Relaxed structures: AlAs/AlAs0.875Sb0.125 on AlAs0.875Sb0.125(001)

Each layer is strained to the substrate's lattice, and an alloy is one quasirandom cell.

A superlattice of the two layers (Al48As45Sb3), relaxed in r2SCAN:
96
Lattice="8.1006 0 0 0 8.1006 0 0 0 34.0008" pbc="T T T"
Al 4.022 0 0.718
Al 0.001 4.063 0.698
Al 4.047 4.053 0.678
Al 0.025 8.089 0.739
As 2.03 4.056 2.099
As 6.07 4.056 2.091
As 2.03 8.097 2.149
As 6.069 8.097 2.1
Al 2.026 2.037 3.516
Al 6.073 2.027 3.498
Al 2.029 6.065 3.525
Al 6.07 6.075 3.506
As 4.054 2.029 4.911
As 8.096 2.029 4.908
As 4.054 6.072 4.921
As 8.096 6.072 4.912
Al 4.051 0.002 6.314
Al 8.099 0.001 6.31
Al 4.052 4.048 6.319
Al 8.098 4.05 6.315
As 2.024 0.001 7.716
As 6.076 0.001 7.716
As 2.024 4.05 7.716
As 6.076 4.05 7.716
Al 2.024 2.026 9.121
Al 6.076 2.028 9.116
Al 2.025 6.075 9.119
Al 6.075 6.073 9.115
As 4.054 2.03 10.519
As 8.097 2.03 10.52
As 4.054 6.071 10.519
As 8.097 6.071 10.519
Al 4.061 0.001 11.912
Al 8.089 0 11.911
Al 4.052 4.05 11.93
Al 8.099 4.051 11.93
As 2.024 0.001 13.282
As 6.076 0.001 13.333
As 2.025 4.05 13.333
As 6.076 4.05 13.341
Al 2.024 1.998 14.705
Al 6.077 2.023 14.745
Al 2.025 6.103 14.702
Al 6.076 6.077 14.743
As 0.021 2.001 16.131
As 4.03 2 16.126
As 0.021 6.1 16.127
As 4.029 6.1 16.121
Al 0.102 4.052 17.487
Al 3.948 4.054 17.479
Al 0.008 8.099 17.579
Al 4.043 8.096 17.572
As 2.03 4.055 18.995
Sb 6.071 4.056 18.981
As 2.03 8.096 18.994
As 6.072 8.095 18.986
Al 2.037 2.02 20.399
Al 2.028 6.081 20.418
Al 6.065 1.93 20.479
Al 6.074 6.171 20.499
As 0.019 2.01 21.813
As 4.032 2.01 21.862
As 0.02 6.09 21.862
As 4.032 6.09 21.871
Al 0.015 0.025 23.245
Al 0.002 4.024 23.225
Al 4.036 0.002 23.284
Al 4.051 4.048 23.264
As 2.006 0.023 24.657
As 6.095 0.022 24.658
As 2.007 4.027 24.657
As 6.097 4.027 24.657
Al 1.932 6.088 26.007
Al 6.177 6.074 26.027
Al 2.018 2.009 26.095
Al 6.083 2.024 26.113
As 0.015 2.008 27.521
As 4.035 1.998 27.515
As 0.018 6.097 27.523
Sb 4.041 6.089 27.528
Al 0.091 4.048 28.894
Al 0.006 0.009 28.978
Al 3.943 3.939 28.987
Al 4.049 0.097 29.07
As 2.002 0.021 30.438
As 6.1 0.026 30.44
As 1.992 4.031 30.449
Sb 6.094 4.036 30.446
Al 2.022 6.085 31.839
Al 1.996 2.018 31.878
Al 6.075 6.18 31.928
Al 6.101 1.93 31.97
As 0.024 2.006 33.347
As 4.025 2.007 33.296
As 0.022 6.097 33.295
As 4.025 6.098 33.288
